Relaxed structures: R-3m Ca2Pt3O8(0001) on R3m MoS2(0001)

1 cell of Ca2Pt3O8(0001) on 4 of MoS2(0001), with [11-20] along [1-210]; the film is strained by +2.1% and +2.1% in the plane and −2.2% along its normal. The learned potential PET-MAD placed the film on the substrate, for up to three pairs of terminations. DFT then relaxed up to 6 Å on each side of the interface, with the rest of the substrate held and the rest of the film rigid, and the same atoms of each slab alone.

The interface (10 Ca, 16 Mo, 40 O, 15 Pt and 32 S atoms), relaxed in r2SCAN+rVV10:
113
Lattice="6.3551 0 0 -3.1776 5.5037 0 0 0 60.48" pbc="T T F"
S 1.587 0.926 6.801
S 4.764 0.926 6.801
S -0.002 3.678 6.801
S 3.175 3.678 6.801
Mo -0.002 0.008 8.356
Mo 3.175 0.008 8.356
Mo -1.591 2.76 8.356
Mo 1.586 2.76 8.356
S 1.587 0.927 9.91
S 4.764 0.927 9.91
S -0.002 3.679 9.91
S 3.176 3.679 9.91
S 0 0 12.945
S 3.178 0 12.945
S -1.589 2.752 12.945
S 1.589 2.752 12.945
Mo 0 1.835 14.499
Mo 3.178 1.835 14.499
Mo -1.589 4.586 14.499
Mo 1.589 4.586 14.499
S 0 0 16.054
S 3.178 0 16.054
S -1.589 2.752 16.054
S 1.589 2.752 16.054
S 0 1.835 19.147
S 3.178 1.835 19.147
S -1.589 4.586 19.147
S 1.589 4.586 19.147
Mo 1.589 0.917 20.702
Mo 4.766 0.917 20.702
Mo 0 3.669 20.702
Mo 3.178 3.669 20.702
S 0 1.835 22.257
S 3.178 1.835 22.257
S -1.589 4.586 22.257
S 1.589 4.586 22.257
S 1.589 0.924 25.285
S 4.767 0.924 25.299
S 0 3.676 25.299
S 3.178 3.676 25.299
Mo 0.014 0.014 26.85
Mo 3.164 0.014 26.85
Mo 1.589 2.743 26.85
Mo -1.589 2.759 26.847
S 1.589 0.924 28.424
S 4.767 0.911 28.397
S 0.011 3.682 28.397
S 3.167 3.682 28.397
Ca -1.588 2.762 30.735
O 0.21 1.728 31.244
O 2.969 1.727 31.243
O -1.588 4.836 31.248
O 1.59 4.601 31.336
Pt 0.012 0.02 32.267
Pt 3.168 0.02 32.266
Pt 1.59 2.753 32.266
O 1.59 0.931 33.211
O 4.767 0.755 33.309
O 0.158 3.773 33.313
O 3.023 3.773 33.312
Ca -1.587 2.768 34.451
Ca 1.59 4.604 35.084
O 4.776 1.155 36.197
O -0.19 3.579 36.198
O 3.367 3.571 36.194
O 1.591 0.934 36.329
Pt 0.003 1.851 37.266
Pt 3.179 1.852 37.265
Pt -1.587 4.603 37.264
O -1.587 2.769 38.201
O 0.196 0.12 38.334
O 2.99 0.131 38.333
O 1.587 2.552 38.333
Ca 1.59 4.604 39.404
Ca 1.59 0.935 40.118
O 1.598 2.99 41.189
O 0.189 5.405 41.186
O 2.987 5.413 41.191
O -1.587 2.769 41.321
Pt 4.769 0.933 42.256
Pt 0.002 3.686 42.258
Pt 3.181 3.685 42.258
O 1.591 4.603 43.193
O -0.188 1.966 43.325
O 3.373 1.954 43.326
O -1.591 4.386 43.326
Ca 1.59 0.935 44.396
Ca -1.588 2.769 45.111
O 0.189 1.736 46.179
O 2.987 1.744 46.183
O -1.58 4.825 46.181
O 1.591 4.603 46.314
Pt 0.002 0.017 47.25
Pt 1.591 2.768 47.248
Pt 3.181 0.016 47.25
O 1.591 0.934 48.186
O 4.764 0.717 48.318
O 0.196 3.789 48.318
O 2.99 3.8 48.317
Ca -1.588 2.771 49.425
Ca 1.59 4.607 50.035
O 4.766 1.117 51.219
O -0.153 3.608 51.218
O 3.331 3.606 51.213
O 1.588 0.944 51.288
Pt 0.012 1.854 52.254
Pt 3.166 1.855 52.256
Pt -1.59 4.626 52.254
O -1.588 2.778 53.213
O 0.219 0.152 53.292
O 2.951 0.156 53.296
O 1.588 2.525 53.293
Ca 1.584 4.616 53.695

The strained slab of R-3m Ca2Pt3O8(0001) alone (10 Ca, 40 O and 15 Pt atoms), relaxed in r2SCAN+rVV10:
65
Lattice="6.3551 0 0 -3.1776 5.5037 0 0 0 36" pbc="T T F"
Ca -1.585 2.791 6.415
O 0.193 1.764 6.981
O 2.992 1.764 6.98
O -1.585 4.844 6.979
O 1.593 4.625 7.074
Pt 0.014 0.044 8.005
Pt 3.173 0.043 8.005
Pt 1.593 2.78 8.005
O 1.593 0.956 8.942
O 4.77 0.773 9.052
O 0.162 3.799 9.052
O 3.025 3.798 9.051
Ca -1.583 2.789 10.183
Ca 1.594 4.623 10.824
O 4.779 1.174 11.935
O -0.187 3.598 11.936
O 3.37 3.59 11.932
O 1.595 0.953 12.067
Pt 0.007 1.87 13.004
Pt 3.183 1.871 13.003
Pt -1.583 4.621 13.002
O -1.583 2.788 13.939
O 0.199 0.138 14.072
O 2.993 0.15 14.071
O 1.591 2.571 14.071
Ca 1.594 4.623 15.142
Ca 1.594 0.953 15.857
O 1.602 3.009 16.927
O 0.193 5.424 16.924
O 2.991 5.432 16.929
O -1.583 2.788 17.059
Pt 4.772 0.952 17.994
Pt 0.005 3.705 17.996
Pt 3.185 3.704 17.996
O 1.595 4.622 18.931
O -0.184 1.984 19.063
O 3.377 1.973 19.064
O -1.587 4.405 19.064
Ca 1.594 0.954 20.134
Ca -1.584 2.788 20.849
O 0.193 1.755 21.917
O 2.991 1.763 21.921
O -1.576 4.843 21.919
O 1.595 4.622 22.052
Pt 0.005 0.036 22.988
Pt 3.185 0.035 22.989
Pt 1.594 2.787 22.987
O 1.595 0.953 23.924
O 4.768 0.736 24.056
O 0.199 3.808 24.056
O 2.993 3.819 24.056
Ca -1.585 2.79 25.163
Ca 1.594 4.626 25.773
O 1.591 0.963 27.026
O 4.769 1.136 26.957
O -0.15 3.627 26.956
O 3.335 3.625 26.952
Pt 0.016 1.873 27.992
Pt 3.17 1.874 27.994
Pt -1.586 4.645 27.992
O 0.222 0.171 29.03
O 2.954 0.175 29.034
O 1.592 2.544 29.031
O -1.584 2.796 28.951
Ca 1.587 4.634 29.433
